Relaxed surfaces of Ga2Cd31Be7S40 (P1)

Miller indices refer to the conventional cell with roughly a = 12.7 Å, b = 12.6 Å, c = 11.4 Å, alpha = 89.7°, beta = 89.8°, gamma = 90.2°. A slab's termination, or an adsorbate's site, needn't be the most stable one. Unless it was free, the lattice is the bulk crystal's, which may come from another functional.

A (111) slab (14 Be, 62 Cd, 4 Ga and 80 S atoms), relaxed in r2SCAN with the first 63 atoms held:
160
Lattice="17.0489 0 0 -7.5611 15.1596 0 0 0 28.4524" pbc="T T F"
S -4.524 9.836 11.484
Ga 5.742 1.62 11.631
Be 10.482 9.216 11.641
Cd 9.567 0.351 11.914
S 3.423 7.412 11.867
Cd -2.819 7.995 11.936
S 8.225 15.032 11.885
S 11.951 1.218 12.063
Cd 0.98 6.796 12.309
S -0.481 8.848 12.327
Cd 5.846 14.312 12.428
Cd 9.434 12.89 12.522
S -5.179 13.634 12.511
S 7.131 6.009 12.611
Cd 4.683 5.39 12.712
S 11.14 4.482 12.928
S -1.254 12.088 12.959
Cd -3.757 11.629 13.129
Cd 8.652 4.094 13.199
S 14.443 3.378 13.267
S 2.045 11.043 13.292
Be 12.386 2.816 13.431
Be -0.013 10.446 13.549
S 10.094 8.619 13.665
Cd 3.714 9.168 13.682
S 5.333 0.998 13.789
Cd 16.123 1.51 13.829
S 1.485 2.413 13.836
S 6.129 9.913 13.808
Cd 2.857 0.313 14.185
Cd 7.692 7.95 14.162
S -3.291 7.201 14.329
S 1.454 14.801 14.267
Cd 11.325 6.54 14.437
Cd -0.939 14.04 14.522
S 0.682 5.676 14.649
S 8.563 12.122 14.72
S 5.362 13.241 14.68
Cd -1.805 5.225 14.821
Cd 2.881 12.807 14.931
S 3.975 4.627 15.03
Be 6.608 11.551 15.082
Be 1.921 4.021 15.184
S 12.049 2.14 15.434
Cd 10.335 10.489 15.449
Cd 5.71 2.85 15.56
S 8.154 3.571 15.632
S -0.341 9.847 15.57
S -4.236 11.215 15.597
Cd -2.767 9.17 15.821
Cd 9.628 1.489 15.877
S 15.848 0.514 16.139
Cd 0.925 7.725 16.109
S 3.347 8.409 16.079
Cd 13.359 0.052 16.239
S 7.292 6.868 16.441
S -4.915 14.516 16.473
Cd 4.798 6.427 16.668
S 10.599 5.814 16.774
S -1.672 13.387 16.843
Ga 9.699 13.476 16.801
Be -3.737 12.838 16.943
Be 8.545 5.228 16.959
S 4.438 2.564 6.964
S 9.19 9.985 6.971
S 8.456 0.983 7.53
S -3.855 8.482 7.636
S 4.013 15.13 7.909
Cd 6.112 1.066 8.05
Cd 2.589 1.748 8.134
Cd 10.819 8.498 8.173
Cd 7.322 9.244 8.167
S -4.941 12.542 8.236
S 7.312 5.128 8.289
S 3.457 6.589 8.346
S 8.25 14.04 8.429
S -0.688 7.791 8.455
Cd 4.921 4.566 8.593
Cd 9.674 11.978 8.621
Be 2.137 14.914 8.552
S 11.125 3.85 8.737
Be -2.671 7.359 8.784
Cd 5.849 13.8 8.778
Cd 8.769 3.151 8.851
Cd 1.137 6.198 8.873
Cd -3.633 10.578 9.093
S -1.153 11.141 9.132
S 14.907 2.072 9.195
Cd 12.4 1.843 9.48
S 2.273 9.643 9.5
Be 15.989 0.434 9.806
Be 3.65 8.029 9.832
S 1.16 1.005 9.85
S 5.811 8.624 9.885
Ga 0.033 9.406 9.924
Cd -4.828 14.098 10.102
Cd 7.565 6.621 10.223
S 1.598 13.767 10.169
S -2.329 15.086 10.181
S 13.884 6.131 10.309
S 9.982 7.584 10.359
Cd 11.407 5.461 10.553
Cd -0.788 13.06 10.645
Cd 15.103 3.893 10.826
S 0.464 4.813 10.829
S 5.261 12.404 10.81
Cd 2.859 11.644 10.901
S 4.417 3.419 11.03
S 9.241 10.848 10.991
S 7.924 2.31 11.412
Cd 1.947 2.874 11.421
Cd 6.783 10.494 11.434
S 1.522 3.299 17.143
Cd 12.29 3.951 17.21
S 6.385 11.035 17.164
S -2.283 4.661 17.281
Cd 0.054 11.619 17.408
S 2.469 12.338 17.385
Cd -0.873 2.498 17.701
Cd 4.007 10.368 17.75
S 5.139 1.96 17.873
Cd 7.677 8.971 17.943
S 9.99 9.82 17.863
S 9.114 0.362 18.155
Cd 2.675 1.207 18.197
S -3.21 8.132 18.164
Cd 11.253 7.779 18.398
S 5.088 14.377 18.517
Cd 1.931 5.232 18.555
S 0.307 7.089 18.55
Cd 7.426 12.859 18.623
Cd -1.02 15.113 18.615
S -4.334 12.192 18.809
Ga -1.906 6.341 18.862
Be 2.955 13.882 18.858
Cd 5.863 3.992 18.974
S 8.257 4.521 18.997
Cd 9.703 2.447 19.242
S 4.264 5.88 19.209
Cd -2.802 10.391 19.228
S 12.016 3.104 19.678
Cd 13.651 1.066 19.763
Cd 1.29 9.124 19.757
S -0.431 10.859 19.847
Be 4.888 7.748 19.856
S 15.898 1.914 20.111
S 3.677 9.32 20.056
Be -0.031 0.216 20.307
Cd 8.625 6.672 20.32
S 6.775 8.248 20.252
S 1.958 0.658 20.458
Cd 12.561 5.363 20.712
S 8.522 13.617 20.691
S 2.745 13.398 20.778
Cd -3.97 13.78 20.816
S -2.107 5.777 20.95
S 10.924 7.169 20.876
Cd 0.389 13.255 20.875
S -1.598 14.673 21.004
Cd -6.282 12.602 21.692

A (111) slab (14 Be, 62 Cd, 4 Ga and 80 S atoms), relaxed in r2SCAN with the first 63 atoms held:
160
Lattice="17.0489 0 0 -7.5611 15.1596 0 0 0 28.3328" pbc="T T F"
S 14.443 3.378 11.455
Be 12.386 2.816 11.619
Be -0.013 10.446 11.737
S 10.094 8.619 11.853
Cd 3.714 9.168 11.87
S 5.333 0.998 11.977
Cd 16.123 1.51 12.017
S 1.485 2.413 12.024
S 6.129 9.913 11.996
Cd 7.692 7.95 12.35
Cd 2.857 0.313 12.373
S -3.291 7.201 12.517
S 1.454 14.801 12.455
Cd 11.325 6.54 12.625
Cd -0.939 14.04 12.71
S 0.682 5.676 12.837
S 8.563 12.122 12.908
S 5.362 13.241 12.869
Cd -1.805 5.225 13.009
Cd 2.881 12.807 13.119
S 3.975 4.627 13.218
Be 6.608 11.551 13.27
Be 1.921 4.021 13.372
S 12.049 2.14 13.622
Cd 10.335 10.489 13.637
Cd 5.71 2.85 13.748
S 8.154 3.571 13.82
S -0.341 9.847 13.758
S -4.236 11.215 13.785
Cd -2.767 9.17 14.009
Cd 9.628 1.489 14.066
S 15.848 0.514 14.327
Cd 0.925 7.725 14.297
S 3.347 8.409 14.267
Cd 13.359 0.052 14.427
S 7.292 6.868 14.63
S -4.915 14.516 14.661
Cd 4.798 6.427 14.856
S 10.599 5.814 14.962
S -1.672 13.387 15.032
Ga 9.699 13.476 14.99
Be 8.545 5.228 15.147
Be -3.737 12.838 15.131
S 1.542 3.379 15.382
Cd 12.257 3.94 15.397
S 6.319 10.979 15.37
S -2.285 4.609 15.483
Cd 0.041 11.589 15.55
S 2.469 12.337 15.59
Cd -0.793 2.467 15.858
Cd 3.93 10.278 15.88
S 9.937 9.618 16.001
S 5.239 2.044 16.081
Cd 2.808 1.308 16.223
Cd 7.524 8.876 16.184
S 9.173 0.419 16.319
S -3.228 8.137 16.363
Cd 11.294 7.606 16.63
Cd 6.677 0.043 16.662
S 0.319 7.05 16.727
S 4.921 14.59 16.749
Ga -1.862 6.373 16.896
Be 2.878 13.97 16.906
S 11.086 3.667 6.895
S -0.868 10.959 7.234
S 15.045 2.155 7.472
S 2.516 9.669 7.737
S 1.109 1.176 7.826
S 5.719 8.729 7.862
Cd 12.714 2.154 8.083
Cd 9.239 2.914 8.083
S 13.903 6.193 8.21
Cd -2.91 10.264 8.206
S 1.594 13.838 8.221
S -2.292 15.074 8.306
S 10.025 7.606 8.37
Be 16.265 0.933 8.506
Ga 0.476 9.685 8.506
Cd 11.5 5.606 8.635
Be 3.918 8.422 8.631
S 0.56 4.991 8.662
Cd 7.61 7.428 8.683
Cd -4.754 14.898 8.74
S 5.327 12.566 8.751
Cd -0.685 13.188 8.877
Cd -1.782 4.197 9.016
S 4.378 3.39 9.137
S 9.138 10.751 9.061
Cd 2.988 11.925 9.098
Cd 1.831 3.012 9.466
Cd 6.645 10.576 9.471
Be 10.211 9.143 9.747
Ga 5.584 1.624 9.758
S -4.56 9.763 9.802
S 7.871 2.213 9.881
Cd 9.61 0.187 10.097
Cd -3.005 7.67 10.114
S 8.221 14.976 10.144
S 3.42 7.296 10.219
S 11.927 1.219 10.275
S -0.432 8.785 10.342
Cd 1.004 6.54 10.466
Cd 5.796 14.224 10.516
Cd 9.347 12.695 10.565
Cd 4.758 5.192 10.844
S 7.143 6.019 10.751
S -5.262 13.576 10.777
S 11.167 4.503 11.05
S -1.263 12.059 11.128
Cd 8.71 4.195 11.443
S 2.029 11.041 11.442
Cd -3.768 11.662 11.353
S 8.17 4.529 17.12
S -4.217 12.135 17.108
Cd 1.913 5.079 17.223
Cd 6.642 12.776 17.158
S 4.313 5.952 17.315
Cd 10.326 11.597 17.638
Cd 9.59 2.506 17.838
S 11.897 3.345 17.812
Cd 5.782 3.952 17.762
S 8.9 13.682 17.772
S -0.53 10.724 17.873
Cd -3.019 10.098 18.038
S 3.445 9.146 18.128
Cd 13.322 1.395 18.349
S 15.834 1.825 18.254
S 6.832 8.056 18.48
Cd -3.848 14.082 18.548
S 2.045 0.703 18.616
Cd 8.774 6.46 18.566
Cd 0.958 8.766 18.566
Be 4.74 7.463 18.832
S -2.509 5.724 18.949
Cd 0.146 12.809 18.936
Be 16.927 0.17 19.02
S 2.542 13.337 18.966
S 11.061 7.067 19.112
S -1.465 14.67 19.182
Cd 3.9 11.252 19.253
Cd 7.945 9.924 19.638
Cd 3.139 2.68 19.726
S 1.445 4.472 19.652
S 6.246 11.775 19.652
Be 6.764 1.367 19.83
Be 11.442 8.929 19.8
Cd -1.085 3.926 19.95
S 10.241 10.541 20.005
S 5.536 2.927 20.079
S 8.676 1.852 20.169
Cd 10.602 0.36 20.275
Cd -1.936 7.733 20.279
S -3.705 9.479 20.342
Cd 7.074 13.952 20.478
Cd 2.256 6.652 20.734
S 12.944 0.625 20.812
S 4.598 7.05 20.761
S 0.381 8.294 20.946
S 9.235 14.905 21.061
Cd 15.629 1.95 21.669

A (-111) slab (14 Be, 62 Cd, 4 Ga and 80 S atoms), relaxed in r2SCAN with the first 61 atoms held:
160
Lattice="17.1497 0 0 7.5923 15.144 0 0 0 28.318" pbc="T T F"
S 6.921 0.925 11.587
S 19.395 8.631 11.626
Cd 11.462 11.135 11.687
Cd 16.096 3.394 11.757
S 12.207 13.552 11.935
S 16.815 5.923 11.962
Cd 8.575 8.294 12.164
Ga 13.187 0.196 12.304
S 13.707 2.84 12.31
S 9.032 10.773 12.32
Cd 5.776 5.661 12.458
Cd 18.075 13.389 12.49
S 15.54 12.907 12.774
Cd 2.816 2.717 12.942
S 3.247 5.264 12.853
Cd 15.157 10.404 12.91
S 10.597 0.707 13
S 6.137 8.126 12.956
Be 12.376 7.54 13.182
Be 0.12 0.007 13.283
S 12.751 9.643 13.331
S 17.56 2.125 13.406
Cd 9.627 4.741 13.462
Cd 21.922 12.476 13.491
S 10.314 7.191 13.674
Cd 6.729 1.891 13.936
S 22.918 14.76 13.859
Cd 19.05 9.534 14.035
S 7.203 4.374 14.076
S 19.501 12.001 14.085
Cd 11.5 14.371 14.233
Cd 16.104 6.862 14.277
S 13.618 6.409 14.508
Cd 13.266 3.841 14.596
Cd 8.418 11.606 14.614
S 9.013 14.063 14.578
S 4.292 1.689 14.708
S 16.605 9.313 14.707
Be 10.369 1.225 14.99
Be 5.708 8.759 14.962
S 6.051 10.863 15.097
S 10.84 3.302 15.169
Cd 15.322 13.546 15.225
Cd 20.079 5.974 15.332
S 20.807 8.396 15.467
S 8.358 0.832 15.571
Cd 17.178 3.108 15.728
Cd 12.492 10.625 15.65
S 17.626 5.6 15.839
Cd 9.456 7.944 15.943
S 12.906 13.095 15.892
Cd 14.279 0.455 15.992
S 11.754 0.102 16.272
S 6.97 7.673 16.311
S 9.985 10.448 16.326
Cd 6.652 5.128 16.442
S 14.744 2.916 16.468
Cd 18.982 12.723 16.455
Be 3.848 2.393 16.679
Be 16.213 9.949 16.716
S 16.56 12.042 16.877
S 18.254 9.309 7.422
S 6 1.632 7.473
S 8.432 4.986 7.558
S 21.457 12.042 7.608
Cd 8.271 2.567 7.704
Cd 20.699 9.779 7.686
Cd 5.846 5.415 7.821
S 15.32 6.122 7.997
Cd 17.616 7.007 8.032
S 10.746 13.671 8.133
Cd 13.028 14.514 8.088
Cd 3.571 3.973 8.232
S 13.071 3.77 8.311
S 8.36 11.423 8.358
Be 15.049 4.161 8.544
S 5.229 8.069 8.644
Cd 7.367 9.232 8.605
Be 10.315 11.765 8.557
S 10.036 1.039 8.698
Cd 12.568 1.426 8.692
Cd 17.221 13.802 9.147
S 11.72 10.364 9.183
S 16.575 3.048 9.267
S 19.46 5.952 9.289
Cd 14.116 10.94 9.494
Be 21.115 12.643 9.454
S 14.764 13.315 9.462
Be 8.448 5.247 9.631
S 21.493 14.772 9.612
Cd 16.098 0.698 9.769
S 8.793 7.401 9.804
Cd 11.155 7.974 9.842
Cd 18.151 10.042 9.809
Cd 5.659 2.363 9.942
S 18.919 12.433 10.22
S 6.532 4.732 10.314
Cd 15.178 7.025 10.314
S 3.194 2.201 10.412
Cd 10.474 14.849 10.394
S 15.745 9.501 10.581
Cd 12.366 4.283 10.693
Cd 7.499 12.1 10.668
S 9.839 4.229 10.949
Cd 4.735 9.062 11.012
S 22.195 11.627 11.062
Cd 9.305 1.767 11.154
S 12.808 6.814 11.226
S 8.088 14.517 11.254
Ga 18.997 6.368 11.397
Be 14.249 13.979 11.505
Cd 13.421 7.147 16.913
Cd 8.558 14.836 16.906
S 4.213 4.538 16.995
S 1.808 2.041 17.254
S 14.147 9.549 17.27
S 11.007 6.717 17.546
Cd 22.967 11.828 17.463
Cd 10.706 4.164 17.591
S 23.387 14.319 17.655
Cd 19.968 9.159 17.783
Cd 7.67 1.586 17.918
S 5.089 1.287 18.035
S 17.446 8.827 18.059
S 8.139 4.11 18.201
Cd 17.329 6.264 18.223
S 20.501 11.611 18.176
Cd 12.652 13.863 18.244
S 10.032 13.243 18.434
Be 14.304 3.413 18.53
S 14.812 5.609 18.467
Ga 9.491 10.946 18.542
Cd 11.396 0.804 18.833
Cd 6.599 8.283 18.827
S 12.347 3.148 19.128
Ga 3.841 5.586 19.144
S 7.345 10.701 19.146
Cd 16.249 13.232 19.318
S 4.185 7.792 19.367
Cd 14.729 0.328 19.647
S 9.043 0.519 19.628
Cd 18.057 2.834 19.589
Cd 9.974 7.67 19.594
Cd 13.345 10.477 19.607
Be 7.251 5.101 19.724
Be 19.695 12.609 19.784
S 15.611 2.588 19.948
S 18.873 5.228 19.888
S 10.858 9.961 20.037
S 13.844 12.854 20.106
Cd 4.439 2.39 20.17
Cd 14.695 7.212 20.186
Cd 16.908 10.01 20.225
Cd 9.936 14.743 20.253
S 20.306 14.4 20.436
S 5.401 4.621 20.539
S 7.887 6.832 20.501
S 18.026 12.067 20.781
S 2.419 1.621 21.412
S 14.821 9.208 21.378

A (101) slab (14 Be, 62 Cd, 4 Ga and 80 S atoms), relaxed in r2SCAN with the first 77 atoms held:
160
Lattice="12.5848 0 0 -0.0585 17.0488 0 0 0 31.3766" pbc="T T F"
Cd 2.493 3.895 11.601
Cd 8.782 12.289 11.623
S 7.985 14.761 11.68
Cd 7.605 8.502 12.002
Cd 1.237 0.002 12.066
Be 6.314 4.76 12.406
Be 12.508 13.268 12.421
S 0.633 2.428 12.519
S 6.854 10.91 12.515
S 5.75 6.815 12.587
S 11.991 15.332 12.648
Ga 11.914 9.653 12.663
Cd 5.139 1.023 12.933
S 4.657 3.508 12.927
S 10.86 12.085 12.976
Cd 10.176 5.746 13.174
Cd 3.75 14.097 13.26
S 9.729 8.234 13.351
S 3.172 16.543 13.524
Cd 8.797 2.01 13.683
S 8 4.429 13.683
Cd 2.373 10.389 13.717
S 1.607 12.83 13.697
Cd 1.184 6.587 14.083
Cd 7.448 15.137 14.186
Be 0.021 2.835 14.525
Be 6.281 11.344 14.534
S 6.942 0.53 14.651
S 11.998 4.875 14.744
S 5.686 13.395 14.747
S 10.95 1.563 14.945
Cd 5.094 7.614 14.911
S 0.692 8.923 14.886
S 4.615 10.099 15.022
Cd 11.404 16.118 15.017
Cd 3.804 3.69 15.333
Cd 10.124 12.244 15.365
S 3.189 6.122 15.614
Cd 8.973 8.639 15.715
S 9.427 14.672 15.661
S 7.943 10.971 15.835
Cd 2.496 0.053 15.898
S 1.655 2.452 15.863
Cd 7.509 4.635 16.163
Cd 1.174 13.119 16.186
S 6.996 7.141 16.61
Be 6.317 0.919 16.68
S 0.621 15.533 16.709
Be 0.055 9.389 16.794
S 5.721 2.971 16.856
S 11.995 11.444 16.918
Cd 11.438 5.64 17.113
Cd 5.116 14.217 17.113
S 10.955 8.141 17.231
S 4.616 16.709 17.174
Cd 10.068 1.778 17.32
Cd 3.742 10.339 17.382
S 9.437 4.212 17.729
S 3.151 12.759 17.741
S 7.943 0.562 17.998
Cd 2.397 6.643 17.956
Cd 8.793 15.235 18.042
S 1.689 9.066 18.129
Cd 7.526 11.39 18.292
Cd 1.111 2.691 18.39
S 11.942 0.913 18.706
Be -0.019 16.01 18.684
Ga 6.331 7.561 18.77
S 0.585 5.167 18.921
S 6.885 13.772 18.901
S 5.668 9.74 19.012
Cd 5.176 3.665 19.244
S 4.577 6.189 19.322
Cd 11.455 12.278 19.265
S 10.947 14.757 19.302
Cd 10.218 8.454 19.62
Cd 3.828 16.938 19.589
S 7.708 1.677 7.155
S 1.523 10.406 7.236
Cd 2.205 8.184 7.661
Cd 8.521 16.596 7.737
Cd 10.789 7.194 7.88
S 6.846 14.696 8.076
Cd 0.919 3.808 8.208
S 0.685 6.206 8.173
S 5.356 10.726 8.272
S 11.879 2.018 8.361
Cd 7.309 12.184 8.362
S 4.482 7.437 8.582
S 10.847 15.863 8.646
Be 12.446 0.173 8.754
Be 5.988 8.868 8.774
S 3.25 3.376 9.114
Cd 5.061 5.131 9.132
Cd 8.72 6.065 9.119
Cd 11.009 13.432 9.122
S 9.491 11.582 9.25
Cd 3.771 1.006 9.386
Cd 7.701 2.155 9.512
S 7.743 8.436 9.528
S 1.649 16.627 9.458
Cd 0.855 10.225 9.596
Cd 2.283 14.224 9.902
S 11.72 8.48 10.079
Be 0.001 6.63 10.23
Ga 6.289 15.168 10.189
S 7.031 4.441 10.389
S 0.445 12.743 10.429
S 5.824 0.335 10.521
Cd 5.043 11.161 10.745
Cd 11.366 2.912 10.764
S 10.935 5.349 10.767
S 4.537 13.793 10.805
Cd 3.785 7.619 11.152
Cd 10.096 16.121 11.179
S 9.385 1.436 11.299
S 2.926 9.962 11.303
S 1.668 6.27 11.591
S 3.138 2.31 19.832
S 9.442 10.849 19.864
S 1.66 15.658 20.021
Cd 2.45 13.249 20.11
Cd 8.784 4.65 20.157
S 8.087 7.089 20.184
Cd 7.579 0.771 20.532
Cd 1.317 9.245 20.662
Be 0.048 5.488 20.845
Be 6.395 14.053 20.931
S 6.89 3.202 21.027
S 0.639 11.729 21.011
Ga 11.43 1.601 21.074
S 5.673 16.169 21.144
S 11.012 3.963 21.189
S 11.981 7.557 21.151
S 4.722 12.692 21.299
Cd 5.207 10.055 21.643
Cd 10.014 15.014 21.782
S 9.649 0.505 21.868
Cd 3.734 6.591 22.016
Cd 2.334 2.875 22.239
S 3.095 8.946 22.331
Cd 8.687 11.442 22.332
S 7.862 13.816 22.315
S 1.406 5.229 22.408
Cd 1.005 15.89 22.548
S 0.422 1.295 22.633
Be 5.751 3.822 22.631
Be 12.089 12.333 22.615
Cd 7.603 7.27 22.842
Cd 4.593 0.26 23.113
S 7.095 9.699 23.176
Cd 4.046 13.976 23.154
S 11.902 14.221 23.248
Cd 11.538 5.366 23.318
S 5.688 5.699 23.279
Cd 10.858 8.719 23.258
S 4.46 2.619 23.609
S 10.888 11.09 23.637
S 9.776 6.741 24.253
S 2.993 15.734 24.279

A (011) slab (14 Be, 62 Cd, 4 Ga and 80 S atoms), relaxed in r2SCAN with the first 77 atoms held:
160
Lattice="12.7232 0 0 0.051 16.9405 0 0 0 31.1226" pbc="T T F"
Cd 11.434 5.648 11.483
Cd 5.183 13.96 11.461
S 4.73 16.483 11.474
S 5.721 2.874 11.757
S 6.947 6.983 11.836
S 12.114 11.379 11.821
Be 6.326 0.845 11.97
S 0.65 15.452 11.985
Be 12.75 9.353 12.1
Cd 7.508 4.562 12.435
Cd 1.223 12.98 12.478
S 1.637 2.362 12.791
Cd 8.854 8.424 12.765
S 8.025 10.836 12.781
Cd 2.607 16.935 12.809
S 3.167 6.021 13.037
S 9.529 14.522 13.018
Cd 3.831 3.598 13.296
Cd 10.179 12.091 13.322
S 11.02 1.502 13.588
Cd 5.195 7.428 13.622
S 4.718 9.924 13.598
Cd 11.5 15.95 13.716
S 5.699 13.204 13.825
S 12.096 4.777 13.853
S 6.947 0.467 13.966
Be 12.694 2.741 14.092
S 0.684 8.961 14.092
Be 6.364 11.198 14.082
Cd 1.13 6.497 14.437
Cd 7.449 14.949 14.424
S 8.028 4.2 14.912
S 1.727 12.721 14.934
Cd 8.89 1.776 15.007
Cd 2.615 10.345 14.959
S 9.538 7.922 15.186
S 3.253 16.422 15.182
Cd 10.177 5.489 15.346
Cd 3.897 13.987 15.446
S 4.701 3.389 15.688
Cd 11.493 9.445 15.676
S 11.042 11.932 15.714
Cd 5.214 0.89 15.779
S 5.8 6.669 16
S 12.258 15.185 15.96
S 0.568 2.334 16.11
S 6.979 10.834 16.106
Be 6.382 4.62 16.212
Be 0.044 13.156 16.181
Cd 7.545 8.423 16.651
Cd 1.252 16.854 16.693
S 1.78 6.162 16.926
S 7.738 14.65 16.875
Cd 2.525 3.684 16.966
Cd 8.849 12.395 17.005
S 9.598 1.005 17.31
S 3.218 9.833 17.353
Cd 3.959 7.438 17.56
Ga 10.245 15.347 17.704
S 10.967 5.15 17.794
Cd 11.482 2.565 17.894
Cd 5.222 11.313 17.881
S 4.599 13.769 17.877
S 12.074 8.724 18.119
S 5.707 0.146 18.158
S 6.993 4.164 18.212
S 0.576 12.751 18.232
Ga 12.725 6.534 18.32
Be 6.275 15.016 18.291
Cd 7.633 1.709 18.747
Cd 1.226 10.377 18.81
Cd 8.808 5.677 19.136
S 8.035 8.095 19.135
Cd 2.457 14.187 19.16
S 1.702 16.612 19.201
S 3.159 3.294 19.372
S 9.543 11.791 19.383
S 11.031 4.608 7.048
S 4.67 13.002 7.011
S 5.708 16.116 7.498
S 7.034 3.227 7.581
S 0.648 11.604 7.599
S 11.759 7.755 7.788
Cd 11.685 2.634 8.111
Cd 5.241 11.016 8.097
Be 5.884 14.237 8.106
Be 12.134 5.814 8.24
S 1.743 15.592 8.315
Cd 7.063 0.958 8.427
Cd 8.76 4.783 8.416
Cd 2.425 13.172 8.361
S 3.15 2.367 8.597
S 8.179 7.232 8.624
Cd 0.692 9.424 8.637
S 9.602 10.585 8.76
Cd 3.815 16.919 9.033
S 4.786 6.254 9.134
S 10.96 14.571 9.12
Cd 5.168 3.759 9.244
Ga 10.045 8.41 9.173
Cd 11.583 12.113 9.322
S 6.995 13.529 9.707
S 0.585 5.174 9.793
Be 6.418 7.33 9.809
S 5.753 9.472 9.81
Ga 0.059 15.725 9.757
S 12.102 1.09 9.858
Cd 1.476 2.738 10.318
Cd 7.726 11.096 10.301
Cd 2.76 6.502 10.54
Cd 8.956 14.99 10.585
S 8.008 0.427 10.707
S 1.683 8.851 10.839
S 3.14 12.62 10.815
S 9.497 4.191 10.854
Cd 10.038 1.792 11.297
Cd 3.77 10.236 11.281
S 10.983 8.15 11.402
Cd 3.812 0.905 19.607
Cd 10.187 9.332 19.757
Cd 5.148 4.764 19.887
Cd 11.409 13.396 19.864
S 4.652 7.235 19.971
S 5.805 10.536 20.24
S 11.166 15.879 20.205
S 12.182 2.148 20.313
S 7.165 14.679 20.259
S 0.52 6.272 20.493
Be 6.357 8.429 20.502
Be 0.025 0.109 20.676
Cd 1.197 3.923 20.981
Cd 7.602 12.252 20.97
S 8.032 1.541 21.265
Cd 10.074 3.005 21.319
S 1.569 10.081 21.3
Cd 3.747 11.262 21.354
S 9.773 5.398 21.5
Cd 2.449 7.572 21.521
Cd 5.228 15.239 21.606
S 3.253 13.707 21.664
Cd 9.102 16.088 21.67
Be 6.247 2.134 21.998
Be 12.427 10.635 22.03
S 4.768 0.713 22.104
S 11.15 9.102 22.089
Cd 7.53 5.842 22.347
S 5.745 4.049 22.361
S 11.973 12.577 22.396
S 6.818 8.16 22.507
Cd 0.93 14.38 22.471
S 0.601 16.76 22.678
Cd 8.831 9.585 22.8
Cd 2.472 1.305 22.93
S 1.702 3.539 23.435
S 7.9 11.786 23.409
Cd 3.568 5.134 23.46
Cd 9.715 13.424 23.553
S 3.307 7.464 23.789
S 9.294 15.708 24.039
Cd 12.567 6.468 24.112
